Relaxed crystal structures

ThW2O8 (I-4), relaxed in r2SCAN:
{"group": "I-4", "cell": {"a": 5.325, "c": 11.284}, "sites": [["Th", "2a", 0, 0, 0], ["W", "2b", 0, 0, 0.5], ["W", "2d", 0, 0.5, 0.75], ["O", "8g", 0.8334, 0.2341, 0.4182], ["O", "8g", 0.142, 0.2656, 0.8414]]}

ThW2O8 (P-3m1), relaxed in r2SCAN:
{"group": "P-3m1", "cell": {"a": 6.351, "c": 5.304}, "sites": [["Th", "1a", 0, 0, 0], ["W", "2d", "1/3", "2/3", 0.3338], ["O", "2d", "1/3", "2/3", 0.6586], ["O", "6i", 0.1774, 0.8226, 0.2323]]}

ThW2O8 (P422), relaxed in r2SCAN:
{"group": "P422", "cell": {"a": 5.574, "c": 5.088}, "sites": [["Th", "1a", 0, 0, 0], ["W", "2f", 0.5, 0, 0.5], ["O", "8p", 0.3143, 0.1639, 0.2748]]}

SrThNb2O8 (C2), relaxed in r2SCAN:
{"group": "I2", "cell": {"a": 5.51, "b": 11.447, "c": 5.22, "beta": 93.51}, "sites": [["Th", "2a", 0, 0.1215, 0], ["Sr", "2b", 0.5, 0.8791, 0], ["Nb", "2a", 0, 0.6432, 0], ["Nb", "2b", 0.5, 0.3581, 0], ["O", "4c", 0.758, 0.7114, 0.1991], ["O", "4c", 0.737, 0.2787, 0.8141], ["O", "4c", 0.64, 0.4594, 0.2437], ["O", "4c", 0.8367, 0.5467, 0.7629]]}

ThW2O8 (I4/m), relaxed in r2SCAN:
{"group": "I4/m", "cell": {"a": 6.631, "c": 9.697}, "sites": [["Th", "2a", 0, 0, 0], ["W", "4d", 0, 0.5, 0.25], ["O", "16i", 0.0603, 0.2902, 0.1442]]}

CaThTa2O8 (C2), relaxed in r2SCAN:
{"group": "I2", "cell": {"a": 5.474, "b": 11.174, "c": 5.111, "beta": 95.66}, "sites": [["Th", "2a", 0, 0.119, 0], ["Ca", "2b", 0.5, 0.8841, 0], ["Ta", "2a", 0, 0.6544, 0], ["Ta", "2b", 0.5, 0.3526, 0], ["O", "4c", 0.7623, 0.7189, 0.2198], ["O", "4c", 0.733, 0.2818, 0.7822], ["O", "4c", 0.6507, 0.4602, 0.2428], ["O", "4c", 0.8427, 0.5458, 0.7622]]}
